Relaxed structures from a DFT study of an adatom of H on free-standing monolayer 2H-MoTe2

They can include metastable forms and reference structures, such as a clean host or a free molecule. Learned potentials proposed many of the starting structures, and made any amorphous part.

A slab (HMo36Te72, charge -2, net moment 1 μB), relaxed in r2SCAN+rVV10:
109
Lattice="21.2375 0 0 -10.6187 18.3922 0 0 0 20" pbc="T T F"
Te 3.53 2.039 7.644
Te 7.091 2.035 7.602
Te 10.626 2.039 7.624
Te 14.164 2.041 7.634
Te 17.704 2.04 7.634
Te -1.759 5.106 7.639
Te 5.307 5.125 7.604
Te 8.847 5.109 7.619
Te 12.392 5.108 7.628
Te 15.937 5.107 7.639
Te -3.533 8.176 7.64
Te 0.008 8.169 7.649
Te 3.536 8.174 7.639
Te 7.078 8.184 7.625
Te 10.619 8.179 7.629
Te 14.163 8.177 7.634
Te -5.305 11.245 7.639
Te -1.766 11.242 7.646
Te 1.771 11.242 7.643
Te 5.308 11.245 7.639
Te 8.849 11.246 7.635
Te 12.391 11.248 7.638
Te -7.077 14.316 7.638
Te -3.541 14.315 7.647
Te 0.003 14.305 7.643
Te 3.542 14.306 7.642
Te 7.083 14.312 7.643
Te 10.618 14.312 7.633
Te -1.771 17.368 7.636
Te 1.774 17.367 7.638
Te 5.317 17.371 7.643
Te 8.858 17.376 7.65
Te 0.018 2.043 7.663
Te 1.775 5.097 7.656
Te -8.842 17.387 7.662
Te -5.318 17.381 7.653
Mo 7.087 0.009 9.425
Mo 10.621 0.001 9.423
Mo 14.161 0.001 9.428
Mo 17.7 0.005 9.436
Mo 5.328 3.076 9.354
Mo 8.851 3.06 9.405
Mo 12.39 3.064 9.42
Mo 15.934 3.059 9.427
Mo 19.46 3.063 9.425
Mo -3.53 6.132 9.429
Mo 0.002 6.126 9.44
Mo 3.55 6.133 9.428
Mo 7.076 6.136 9.406
Mo 10.619 6.131 9.413
Mo 14.158 6.132 9.422
Mo -5.306 9.198 9.428
Mo -1.767 9.195 9.434
Mo 1.776 9.202 9.436
Mo 5.311 9.198 9.424
Mo 8.848 9.199 9.42
Mo 12.389 9.197 9.422
Mo -7.075 12.27 9.428
Mo -3.539 12.266 9.433
Mo 0.005 12.264 9.436
Mo 3.54 12.265 9.433
Mo 7.081 12.264 9.429
Mo 10.616 12.27 9.426
Mo -5.313 15.331 9.437
Mo -1.762 15.329 9.433
Mo 1.772 15.326 9.433
Mo 5.31 15.327 9.433
Mo 8.854 15.327 9.435
Mo 12.382 15.322 9.423
Mo 0.003 0.002 9.458
Mo 3.529 0.025 9.47
Mo 1.786 3.044 9.472
Te 10.611 2.048 11.208
Te 14.158 2.046 11.215
Te 17.701 2.046 11.228
Te 7.057 2.062 11.197
Te -1.768 5.101 11.226
Te 1.783 5.116 11.23
Te 5.315 5.08 11.197
Te 8.843 5.105 11.194
Te 12.384 5.11 11.208
Te 15.93 5.108 11.212
Te -3.538 8.173 11.221
Te 0.005 8.174 11.225
Te 3.549 8.171 11.22
Te 7.079 8.166 11.209
Te 10.617 8.171 11.208
Te 14.157 8.174 11.214
Te -5.31 11.243 11.22
Te -1.769 11.241 11.223
Te 1.774 11.243 11.228
Te 5.313 11.238 11.218
Te 8.851 11.238 11.216
Te 12.389 11.242 11.212
Te -7.086 14.313 11.224
Te -3.538 14.311 11.224
Te 0.004 14.308 11.227
Te 3.541 14.307 11.225
Te 7.081 14.305 11.223
Te 10.622 14.308 11.227
Te -5.296 17.378 11.227
Te -1.768 17.381 11.218
Te 1.769 17.375 11.218
Te 5.31 17.373 11.223
Te 8.844 17.368 11.233
Te 0.004 2.038 11.253
Te 3.479 2.007 11.347
Te -8.851 17.379 11.253
H 2.083 1.189 12.398

A slab (HMo36Te72, charge -2, net moment 1 μB), relaxed in r2SCAN+rVV10:
109
Lattice="21.2375 0 0 -10.6187 18.3922 0 0 0 20" pbc="T T F"
Te 17.645 1.999 8.139
Te 3.604 2.067 8.086
Te 0.002 8.223 8.116
Te -3.511 14.292 8.139
Te 10.566 14.286 8.147
Te 10.615 2.037 8.157
Te 14.146 2.034 8.181
Te 7.084 2.051 8.185
Te -1.733 5.073 8.248
Te 1.755 5.087 8.245
Te 5.312 5.111 8.175
Te 8.851 5.111 8.164
Te 12.39 5.106 8.164
Te 15.937 5.088 8.177
Te -3.526 8.162 8.17
Te 3.525 8.172 8.17
Te 7.067 8.171 8.165
Te 10.617 8.175 8.162
Te 14.165 8.172 8.174
Te -5.31 11.244 8.165
Te -1.77 11.243 8.173
Te 1.771 11.245 8.164
Te 5.3 11.236 8.16
Te 8.835 11.232 8.177
Te 12.374 11.249 8.18
Te -7.083 14.33 8.224
Te 0.005 14.304 8.157
Te 3.532 14.301 8.164
Te 7.067 14.304 8.188
Te -5.292 17.365 8.202
Te -1.766 17.362 8.167
Te 1.762 17.363 8.159
Te 5.294 17.356 8.18
Te 0.019 2.068 8.307
Te -8.795 17.376 8.319
Te 8.873 17.391 8.284
Mo 7.115 0.002 9.967
Mo 17.62 0.016 10.001
Mo 3.666 0.179 10.004
Mo 1.975 2.993 10.013
Mo 15.924 3.034 9.977
Mo 19.296 2.975 10.013
Mo 5.297 3.066 9.98
Mo 8.869 3.07 9.959
Mo 12.369 3.061 9.958
Mo 7.087 6.134 9.96
Mo 10.622 6.133 9.955
Mo 14.159 6.118 9.959
Mo 17.679 6.135 9.969
Mo 3.57 6.152 9.97
Mo 0.011 6.294 9.978
Mo -5.294 9.2 9.956
Mo -1.744 9.198 9.959
Mo 1.744 9.211 9.96
Mo 5.298 9.203 9.957
Mo 8.839 9.182 9.958
Mo 12.38 9.193 9.958
Mo 7.055 12.247 9.966
Mo 14.161 12.239 9.967
Mo -3.537 12.276 9.958
Mo 0.008 12.273 9.955
Mo 3.538 12.264 9.957
Mo 10.588 12.269 9.977
Mo 12.272 15.208 10.008
Mo -5.208 15.292 9.975
Mo -1.761 15.305 9.958
Mo 1.765 15.323 9.957
Mo 5.282 15.314 9.972
Mo 8.836 15.271 10.003
Mo 0.005 18.387 9.956
Mo 3.516 18.372 9.965
Mo 0.026 0.014 10.113
Te 7.104 2.052 11.75
Te -1.753 5.123 11.727
Te 1.772 5.134 11.731
Te 8.856 5.112 11.75
Te 12.387 5.107 11.749
Te 7.067 8.173 11.75
Te 14.165 8.173 11.74
Te -1.767 11.245 11.741
Te 1.769 11.249 11.75
Te -7.052 14.291 11.743
Te -8.653 17.293 11.74
H 0.123 0.101 11.817
Te 10.616 2.035 11.755
Te 14.128 2.034 11.75
Te 0.017 2.247 11.762
Te 5.324 5.126 11.763
Te 15.924 5.101 11.757
Te -3.53 8.176 11.751
Te 0.002 8.244 11.815
Te 3.529 8.187 11.753
Te 10.617 8.171 11.751
Te -5.302 11.236 11.754
Te 5.292 11.229 11.758
Te 8.827 11.217 11.754
Te 12.381 11.234 11.752
Te -3.495 14.283 11.789
Te 0.006 14.302 11.755
Te 3.518 14.294 11.759
Te 7.037 14.273 11.771
Te 10.562 14.252 11.845
Te 5.253 17.345 11.778
Te 8.749 17.321 11.776
Te -5.246 17.357 11.764
Te -1.753 17.358 11.752
Te 1.752 17.359 11.757
Te 17.609 2.008 11.855
Te 3.638 2.081 11.914

A slab (HMo36Te72, charge -2, net moment 3 μB), relaxed in r2SCAN+rVV10:
109
Lattice="21.2375 0 0 -10.6187 18.3922 0 0 0 20" pbc="T T F"
Te 17.662 2.006 8.149
Te 3.581 2.103 8.081
Te 0.007 8.201 8.145
Te -3.492 14.278 8.105
Te 10.551 14.279 8.137
Te 7.079 2.044 8.17
Te 10.608 2.034 8.167
Te 14.146 2.035 8.175
Te -1.743 5.093 8.22
Te 1.782 5.145 8.183
Te 5.319 5.111 8.189
Te 8.853 5.109 8.161
Te 12.39 5.106 8.159
Te 15.934 5.089 8.181
Te -3.534 8.169 8.161
Te 3.538 8.189 8.163
Te 7.074 8.175 8.153
Te 10.619 8.176 8.163
Te 14.162 8.18 8.174
Te -1.765 11.235 8.171
Te 1.772 11.246 8.152
Te 5.3 11.239 8.158
Te 8.837 11.234 8.181
Te -5.311 11.258 8.172
Te 12.377 11.256 8.174
Te 0.004 14.305 8.165
Te 3.532 14.301 8.162
Te 7.057 14.298 8.175
Te -1.785 17.359 8.168
Te 1.76 17.365 8.156
Te 5.302 17.361 8.188
Te 0.041 2.087 8.327
Te -7.099 14.358 8.257
Te -8.821 17.374 8.307
Te -5.355 17.369 8.264
Te 8.878 17.375 8.283
Mo 7.113 0.022 9.971
Mo 17.648 0.012 10.002
Mo 3.545 0.244 10.016
Mo 5.302 3.049 9.979
Mo 15.92 3.031 9.975
Mo 19.312 3.031 10.006
Mo 1.99 3.13 10.001
Mo 8.849 3.072 9.958
Mo 12.375 3.064 9.957
Mo 7.1 6.149 9.956
Mo 10.624 6.129 9.953
Mo 14.153 6.123 9.957
Mo 17.688 6.144 9.965
Mo 0.037 6.219 9.973
Mo 3.553 6.17 9.965
Mo -5.293 9.204 9.956
Mo -1.757 9.189 9.957
Mo 1.761 9.221 9.956
Mo 5.312 9.204 9.953
Mo 8.836 9.18 9.956
Mo 12.379 9.203 9.958
Mo 14.15 12.238 9.97
Mo -3.52 12.283 9.959
Mo 0.016 12.261 9.953
Mo 3.532 12.26 9.954
Mo 7.049 12.253 9.963
Mo 10.593 12.272 9.977
Mo -5.146 15.234 9.98
Mo 8.819 15.244 10.001
Mo 12.206 15.23 10.017
Mo -1.775 15.298 9.96
Mo 1.773 15.328 9.956
Mo 5.286 15.307 9.97
Mo -0.002 18.374 9.956
Mo 3.511 18.38 9.964
Mo 0.024 0.002 10.114
Te 10.609 2.033 11.745
Te 0.043 2.243 11.729
Te -1.759 5.139 11.743
Te 5.329 5.13 11.742
Te 8.856 5.113 11.749
Te 12.387 5.108 11.75
Te 15.924 5.103 11.748
Te 10.617 8.171 11.746
Te 14.163 8.18 11.738
Te -1.76 11.235 11.741
Te 8.826 11.217 11.748
Te -7.064 14.314 11.723
Te 0.008 14.301 11.746
Te -5.301 17.361 11.717
H 0.145 -0.002 11.822
Te 7.098 2.049 11.767
Te 14.128 2.035 11.754
Te 17.63 2.019 11.842
Te 1.797 5.187 11.777
Te -3.536 8.18 11.755
Te 0.008 8.219 11.778
Te 3.541 8.202 11.751
Te 7.073 8.177 11.755
Te -5.3 11.246 11.75
Te 1.771 11.248 11.756
Te 5.291 11.231 11.754
Te 12.381 11.237 11.76
Te -3.471 14.266 11.827
Te 3.518 14.292 11.758
Te 7.026 14.266 11.78
Te -8.661 17.281 11.766
Te 5.259 17.35 11.768
Te 8.75 17.3 11.779
Te -1.769 17.355 11.754
Te 1.751 17.361 11.758
Te 3.61 2.131 11.919
Te 10.538 14.24 11.861

A slab (HMo36Te72, charge -2, net moment 1 μB), relaxed in r2SCAN+rVV10:
109
Lattice="21.2375 0 0 -10.6187 18.3922 0 0 0 20" pbc="T T F"
Te 1.768 5.172 8.125
Te 3.506 14.285 8.141
Te -5.256 17.338 8.128
Te 3.526 2.036 8.226
Te 7.081 2.034 8.172
Te 10.634 2.046 8.162
Te 14.183 2.056 8.192
Te 17.71 2.087 8.171
Te -1.749 5.09 8.228
Te 5.302 5.115 8.172
Te 8.854 5.11 8.164
Te 12.403 5.117 8.17
Te 15.945 5.119 8.197
Te -3.534 8.175 8.177
Te -0.007 8.183 8.178
Te 3.541 8.193 8.16
Te 7.089 8.184 8.16
Te 10.634 8.18 8.171
Te 14.172 8.181 8.178
Te -5.306 11.244 8.177
Te -1.774 11.238 8.165
Te 1.759 11.239 8.157
Te 5.302 11.243 8.159
Te 12.406 11.247 8.195
Te 8.872 11.251 8.191
Te -7.087 14.331 8.227
Te -3.537 14.296 8.178
Te -0.004 14.297 8.159
Te 7.058 14.289 8.209
Te 10.657 14.294 8.177
Te -1.753 17.363 8.16
Te 1.771 17.363 8.157
Te 5.293 17.357 8.217
Te 8.75 17.312 8.321
Te 0.027 1.975 8.362
Te -8.894 17.425 8.361
Mo 5.311 9.204 9.95
Mo 14.114 0.001 9.969
Mo 17.583 0.138 10.027
Mo 5.333 3.079 9.964
Mo 8.861 3.062 9.951
Mo 12.393 3.078 9.962
Mo 15.956 3.086 9.997
Mo 19.417 3.075 10.042
Mo 1.829 3.264 10.002
Mo 7.083 6.143 9.95
Mo 10.626 6.133 9.958
Mo 14.164 6.145 9.973
Mo -3.531 6.159 9.988
Mo 0.04 6.159 9.985
Mo 3.523 6.163 9.959
Mo -5.297 9.203 9.973
Mo -1.774 9.209 9.969
Mo 1.768 9.212 9.957
Mo 8.861 9.191 9.961
Mo 12.404 9.193 9.972
Mo 7.06 12.222 9.968
Mo -7.052 12.255 9.987
Mo -3.531 12.253 9.969
Mo -0.006 12.257 9.956
Mo 3.515 12.262 9.955
Mo 10.65 12.271 9.996
Mo 8.894 15.156 10.025
Mo -5.269 15.346 9.984
Mo -1.758 15.319 9.957
Mo 1.761 15.31 9.955
Mo 5.214 15.261 9.978
Mo 12.371 15.282 10.041
Mo -6.883 18.346 10.002
Mo -3.519 18.362 9.959
Mo 0.01 18.387 9.95
Mo 10.455 18.293 10.199
Te 7.095 2.038 11.742
Te 10.624 2.042 11.744
Te 5.313 5.125 11.742
Te 8.848 5.108 11.74
Te 3.548 8.201 11.747
Te 7.081 8.178 11.744
Te -1.742 17.365 11.748
Te 0.072 2.147 11.781
Te 3.566 2.059 11.757
Te 14.151 2.051 11.757
Te -1.752 5.148 11.783
Te 12.389 5.114 11.756
Te 15.93 5.136 11.775
Te 1.798 5.215 11.837
Te -3.532 8.193 11.776
Te 0.004 8.206 11.761
Te 10.624 8.17 11.755
Te 14.17 8.18 11.767
Te -5.29 11.237 11.775
Te -1.763 11.244 11.763
Te 1.76 11.241 11.753
Te 5.287 11.226 11.753
Te 8.852 11.226 11.756
Te 12.412 11.226 11.775
Te 7.01 14.233 11.772
Te -7.039 14.299 11.783
Te -3.512 14.294 11.761
Te -0.003 14.297 11.751
Te 3.483 14.271 11.783
Te 8.54 17.191 11.797
Te -5.205 17.342 11.834
Te 5.219 17.343 11.766
Te -8.721 17.377 11.782
Te 1.749 17.358 11.756
Te 17.671 2.1 11.875
Te 10.648 14.253 11.866
H 10.342 18.219 11.873

A slab (HMo36Te72, net moment 1 μB), relaxed in r2SCAN+rVV10:
109
Lattice="21.2375 0 0 -10.6187 18.3922 0 0 0 20" pbc="T T F"
Te 0.109 2.107 8.131
Te 5.213 17.315 8.123
Te 7.102 2.049 8.207
Te 10.625 2.041 8.201
Te 14.163 2.02 8.211
Te 17.722 2.001 8.244
Te 3.585 2.059 8.209
Te -1.744 5.091 8.198
Te 1.806 5.141 8.209
Te 5.339 5.126 8.201
Te 8.87 5.117 8.208
Te 12.407 5.103 8.212
Te 15.945 5.087 8.199
Te -3.534 8.155 8.213
Te 0.005 8.172 8.202
Te 3.556 8.191 8.207
Te 7.097 8.188 8.208
Te 10.631 8.182 8.204
Te 14.165 8.169 8.206
Te -5.316 11.236 8.205
Te -1.78 11.231 8.207
Te 1.758 11.232 8.206
Te 5.311 11.247 8.201
Te 12.387 11.249 8.206
Te 8.852 11.259 8.213
Te -7.093 14.32 8.214
Te -3.553 14.301 8.207
Te -0.022 14.293 8.2
Te 3.511 14.283 8.212
Te 7.061 14.321 8.212
Te 10.608 14.331 8.2
Te -8.852 17.401 8.198
Te -5.309 17.376 8.202
Te -1.783 17.365 8.206
Te 1.736 17.357 8.211
Te 8.824 17.412 8.246
Mo 3.549 0.011 10
Mo 7.075 0.002 10.001
Mo 10.596 0.002 10.001
Mo 0.052 0.121 10
H 19.744 1.181 9.999
Mo 12.393 3.05 10
Mo -1.64 3.05 9.999
Mo 1.815 3.092 10
Mo 5.344 3.087 10.001
Mo 8.869 3.07 10.001
Mo 15.924 3.059 9.999
Mo -3.52 6.095 9.999
Mo 0.014 6.134 10
Mo 3.576 6.15 10.001
Mo 7.1 6.143 10.001
Mo 10.637 6.14 10.001
Mo 14.184 6.124 10
Mo -5.308 9.191 10
Mo -1.763 9.186 10
Mo 1.769 9.192 10.001
Mo 5.324 9.211 10.001
Mo 8.866 9.207 10.001
Mo 12.396 9.201 10
Mo 3.53 12.24 10.001
Mo -3.55 12.256 10
Mo -0.013 12.255 10.001
Mo 7.067 12.274 10.001
Mo 10.626 12.288 10.001
Mo 14.154 12.265 10
Mo -5.315 15.338 10.001
Mo -1.782 15.319 10.001
Mo 1.736 15.308 10.001
Mo 5.268 15.337 10.001
Mo 8.841 15.326 10
Mo -8.871 15.362 10
Mo 6.861 18.267 10
Mo 3.527 18.351 10
Te 7.101 2.049 11.795
Te 10.626 2.042 11.801
Te 14.164 2.02 11.789
Te 17.722 2.002 11.754
Te 3.585 2.059 11.792
Te -1.745 5.091 11.801
Te 1.805 5.141 11.792
Te 5.338 5.126 11.801
Te 8.87 5.117 11.794
Te 12.408 5.103 11.788
Te 15.946 5.086 11.799
Te -3.534 8.154 11.786
Te 0.004 8.171 11.799
Te 3.555 8.191 11.795
Te 7.097 8.188 11.795
Te 10.632 8.182 11.798
Te 14.166 8.169 11.794
Te -5.316 11.236 11.795
Te -1.78 11.23 11.794
Te 1.758 11.231 11.797
Te 5.311 11.247 11.801
Te 12.387 11.249 11.795
Te 8.853 11.259 11.789
Te -7.094 14.32 11.786
Te -3.553 14.301 11.795
Te -0.022 14.293 11.802
Te 3.511 14.284 11.791
Te 7.061 14.322 11.79
Te 10.608 14.332 11.801
Te -8.852 17.401 11.802
Te -5.31 17.376 11.799
Te -1.783 17.365 11.796
Te 1.737 17.357 11.791
Te 8.824 17.413 11.754
Te 0.109 2.107 11.869
Te 5.213 17.315 11.877

A slab (HMo36Te72, net moment 1 μB), relaxed in HSE06:
109
Lattice="21.0747 0 0 -10.5374 18.2512 0 0 0 20" pbc="T T F"
Te 0.107 2.09 8.143
Te 5.164 17.177 8.125
Te 3.557 2.042 8.217
Te 7.047 2.034 8.213
Te 10.543 2.025 8.206
Te 14.055 2.003 8.22
Te 15.823 5.048 8.205
Te -1.731 5.055 8.202
Te 1.791 5.102 8.217
Te 5.297 5.086 8.207
Te 8.801 5.078 8.214
Te 12.312 5.063 8.22
Te -3.508 8.09 8.223
Te 0.004 8.11 8.207
Te 3.528 8.128 8.213
Te 7.042 8.125 8.214
Te 10.549 8.119 8.209
Te 14.056 8.106 8.213
Te -5.277 11.149 8.211
Te -1.768 11.144 8.213
Te 1.742 11.144 8.212
Te 5.269 11.16 8.205
Te 8.784 11.173 8.221
Te 12.291 11.161 8.212
Te -7.042 14.211 8.223
Te -3.527 14.19 8.212
Te -0.025 14.181 8.205
Te 3.481 14.171 8.218
Te 7.006 14.212 8.219
Te 10.526 14.221 8.204
Te -5.269 17.242 8.207
Te -1.771 17.231 8.212
Te 1.719 17.222 8.217
Te -8.782 17.268 8.201
Te 17.588 1.985 8.261
Te 8.756 17.281 8.261
Mo 3.522 0.007 10
Mo 7.018 0.002 9.999
Mo 10.511 0.003 10
Mo 0.062 0.118 10
H 19.598 1.172 9.996
Mo -1.623 3.037 10.001
Mo 8.802 3.046 10
Mo 12.296 3.024 10
Mo 15.799 3.041 10.001
Mo 1.801 3.069 10
Mo 5.304 3.063 10
Mo 17.581 6.044 10
Mo 0.012 6.09 10
Mo 3.548 6.104 10
Mo 7.044 6.095 10
Mo 10.555 6.093 10
Mo 14.077 6.078 10
Mo -1.749 9.115 10
Mo 1.754 9.12 10
Mo 5.283 9.142 10
Mo 8.798 9.136 10
Mo 12.299 9.129 10
Mo 15.805 9.12 10
Mo 3.502 12.143 9.999
Mo -3.525 12.161 9.999
Mo -0.015 12.161 9.999
Mo 7.009 12.18 10
Mo 10.546 12.195 10
Mo 14.044 12.169 10
Mo -5.274 15.221 9.999
Mo -1.77 15.199 9.999
Mo 1.718 15.188 9.999
Mo 5.223 15.216 10
Mo 8.776 15.203 10
Mo 12.267 15.247 10
Mo 6.791 18.118 10.001
Mo 3.495 18.208 10
Te 17.588 1.985 11.741
Te 8.756 17.281 11.74
Te 3.558 2.042 11.783
Te 7.047 2.033 11.787
Te 10.543 2.025 11.794
Te 14.054 2.003 11.78
Te 15.822 5.048 11.796
Te -1.731 5.056 11.799
Te 1.791 5.103 11.783
Te 5.297 5.086 11.792
Te 8.801 5.078 11.785
Te 12.312 5.063 11.78
Te -3.508 8.091 11.777
Te 0.004 8.11 11.793
Te 3.528 8.129 11.786
Te 7.042 8.126 11.786
Te 10.549 8.119 11.79
Te 14.055 8.106 11.787
Te -5.277 11.149 11.788
Te -1.768 11.144 11.786
Te 1.743 11.144 11.788
Te 5.269 11.16 11.794
Te 8.784 11.173 11.779
Te 12.291 11.162 11.787
Te -7.042 14.211 11.776
Te -3.527 14.19 11.786
Te -0.025 14.182 11.794
Te 3.48 14.171 11.781
Te 7.006 14.212 11.78
Te 10.527 14.221 11.796
Te -5.269 17.242 11.792
Te -1.771 17.23 11.787
Te 1.718 17.222 11.782
Te -8.781 17.267 11.799
Te 0.107 2.09 11.858
Te 5.163 17.177 11.875

A slab (HMo36Te72, charge +1), relaxed in HSE06:
109
Lattice="21.0747 0 0 -10.5374 18.2512 0 0 0 20" pbc="T T F"
Te 3.522 2.026 7.49
Te 7.023 2.023 7.497
Te 10.526 2.022 7.512
Te 14.029 2.023 7.497
Te 17.53 2.025 7.49
Te -1.782 5.078 7.49
Te 1.759 5.08 7.49
Te 5.258 5.064 7.532
Te 8.772 5.066 7.496
Te 12.28 5.066 7.497
Te 15.794 5.063 7.532
Te -3.531 8.112 7.497
Te -0.012 8.093 7.534
Te 3.507 8.113 7.497
Te 7.017 8.106 7.497
Te 10.526 8.105 7.51
Te 14.035 8.105 7.497
Te -5.282 11.146 7.512
Te -1.769 11.146 7.498
Te 1.744 11.146 7.498
Te 5.258 11.147 7.512
Te 8.771 11.144 7.497
Te 12.28 11.144 7.497
Te -7.034 14.18 7.497
Te -3.526 14.189 7.498
Te -0.012 14.188 7.512
Te 3.501 14.189 7.498
Te 7.01 14.18 7.497
Te 10.525 14.188 7.533
Te -8.787 17.21 7.491
Te -5.291 17.237 7.534
Te -1.769 17.231 7.498
Te 1.745 17.231 7.498
Te 5.267 17.236 7.534
Te 8.762 17.21 7.49
Te -0.011 2.021 7.622
Mo 3.458 0.019 9.303
Mo 7.029 0.008 9.294
Mo 14.021 0.008 9.295
Mo 17.593 0.018 9.303
Mo 5.268 3.005 9.301
Mo 8.763 3.044 9.292
Mo 12.289 3.044 9.292
Mo 15.785 3.005 9.302
Mo 1.864 3.105 9.314
Mo 19.188 3.103 9.314
Mo -0.011 6.028 9.303
Mo -3.503 6.1 9.302
Mo 3.48 6.102 9.301
Mo 7.031 6.087 9.294
Mo 10.526 6.068 9.291
Mo 14.021 6.087 9.294
Mo -1.79 9.125 9.295
Mo 1.765 9.125 9.294
Mo 5.261 9.109 9.292
Mo 8.762 9.124 9.291
Mo 12.29 9.123 9.291
Mo 15.79 9.108 9.293
Mo -0.012 12.148 9.291
Mo 10.525 12.141 9.294
Mo -3.515 12.166 9.291
Mo 3.491 12.166 9.291
Mo 7.024 12.162 9.292
Mo 14.027 12.162 9.293
Mo -8.762 15.209 9.302
Mo -5.286 15.181 9.295
Mo -1.779 15.209 9.291
Mo 1.755 15.209 9.291
Mo 5.261 15.181 9.295
Mo 8.738 15.209 9.302
Mo 10.524 18.107 9.314
Mo -0.012 18.234 9.291
Te -0.01 2.022 10.835
Te 3.545 2.02 11.12
Te 7.034 2.021 11.094
Te 10.526 2.021 11.071
Te 14.018 2.021 11.094
Te 17.507 2.019 11.121
Te -1.788 5.101 11.12
Te 1.765 5.102 11.12
Te 5.267 5.069 11.065
Te 8.775 5.066 11.087
Te 12.277 5.066 11.087
Te 15.785 5.068 11.066
Te -3.534 8.122 11.095
Te -0.012 8.103 11.061
Te 3.511 8.123 11.094
Te 7.018 8.108 11.087
Te 10.526 8.105 11.071
Te 14.033 8.108 11.087
Te -5.281 11.147 11.071
Te -1.768 11.149 11.086
Te 1.744 11.15 11.086
Te 5.257 11.147 11.071
Te 8.769 11.141 11.087
Te 12.282 11.141 11.087
Te -7.027 14.172 11.095
Te -3.522 14.187 11.086
Te -0.012 14.188 11.069
Te 3.498 14.187 11.086
Te 7.003 14.171 11.094
Te 10.525 14.178 11.066
Te -8.77 17.194 11.12
Te -5.282 17.231 11.061
Te -1.766 17.229 11.086
Te 1.742 17.229 11.086
Te 5.258 17.231 11.061
Te 8.745 17.194 11.121
H -0.019 2.016 12.51

A slab (HMo36Te72, net moment 1 μB), relaxed in HSE06:
109
Lattice="21.0747 0 0 -10.5374 18.2512 0 0 0 20" pbc="T T F"
Te -6.987 14.165 8.14
Te 3.49 2.02 8.208
Te 7.008 2.023 8.189
Te 10.535 2.029 8.17
Te 14.06 2.031 8.188
Te 17.578 2.036 8.221
Te -0.007 2.088 8.228
Te -1.761 5.095 8.189
Te 1.762 5.084 8.196
Te 5.267 5.063 8.174
Te 8.78 5.064 8.166
Te 12.294 5.065 8.169
Te 15.808 5.068 8.18
Te -3.507 8.119 8.164
Te 0.005 8.121 8.17
Te 3.517 8.119 8.16
Te 7.027 8.105 8.161
Te 10.54 8.107 8.162
Te 14.055 8.105 8.164
Te -5.252 11.143 8.159
Te 8.784 11.149 8.172
Te 12.309 11.148 8.174
Te -1.747 11.159 8.161
Te 1.761 11.161 8.162
Te 5.27 11.153 8.16
Te -3.51 14.201 8.181
Te 0.005 14.203 8.164
Te 3.519 14.205 8.177
Te 7.015 14.188 8.166
Te 10.535 14.182 8.195
Te -5.295 17.236 8.192
Te -1.762 17.242 8.17
Te 1.759 17.245 8.174
Te 5.284 17.248 8.196
Te -8.853 17.224 8.322
Te 8.81 17.246 8.29
Mo 5.271 9.127 9.948
Mo 8.78 9.114 9.949
Mo 3.532 0.011 10.008
Mo 10.532 0.003 9.959
Mo 14.046 -0.001 9.971
Mo 17.538 0.012 10.014
Mo 5.252 3.048 9.978
Mo 8.781 3.042 9.959
Mo 12.29 3.042 9.961
Mo -1.761 3.106 10.012
Mo 1.762 3.079 10.01
Mo 15.809 3.053 9.983
Mo -3.52 6.11 9.966
Mo -0.001 6.112 9.973
Mo 3.529 6.108 9.962
Mo 7.025 6.079 9.954
Mo 10.536 6.081 9.952
Mo 14.049 6.083 9.958
Mo -5.261 9.123 9.951
Mo -1.75 9.137 9.953
Mo 1.763 9.136 9.952
Mo 12.301 9.114 9.951
Mo 10.547 12.142 9.963
Mo -6.987 12.153 9.957
Mo -3.501 12.158 9.953
Mo 0.005 12.174 9.95
Mo 3.515 12.166 9.951
Mo 7.012 12.164 9.956
Mo 8.744 15.129 9.994
Mo 12.371 15.063 9.99
Mo -5.277 15.197 9.971
Mo -1.744 15.215 9.957
Mo 1.754 15.214 9.957
Mo 5.275 15.207 9.972
Mo -3.517 18.237 9.968
Mo -0.045 0.164 10.114
Te 7.026 2.025 11.746
Te 10.533 2.029 11.748
Te 8.782 5.07 11.742
Te 12.289 5.072 11.744
Te -3.511 8.137 11.748
Te 0.007 8.144 11.749
Te 3.523 8.136 11.745
Te 7.027 8.11 11.737
Te 10.539 8.109 11.737
Te 14.053 8.111 11.74
Te -5.247 11.137 11.746
Te 5.265 11.145 11.741
Te 8.779 11.136 11.737
Te 12.313 11.135 11.738
Te -1.745 11.161 11.742
Te 1.76 11.162 11.74
Te -3.497 14.189 11.738
Te 0.004 14.196 11.745
Te 3.505 14.191 11.743
Te -8.743 17.141 11.742
Te 1.746 17.237 11.749
H -0.095 0.266 11.834
Te 3.522 2.037 11.791
Te 14.04 2.032 11.755
Te 17.55 2.054 11.789
Te 1.782 5.142 11.766
Te 5.278 5.083 11.753
Te 15.797 5.089 11.756
Te -1.778 5.153 11.777
Te -6.965 14.132 11.803
Te 6.989 14.15 11.782
Te 10.536 14.143 11.772
Te 8.688 17.144 11.784
Te -5.254 17.22 11.773
Te -1.752 17.235 11.751
Te 5.238 17.229 11.776
Te -0.002 2.29 11.86
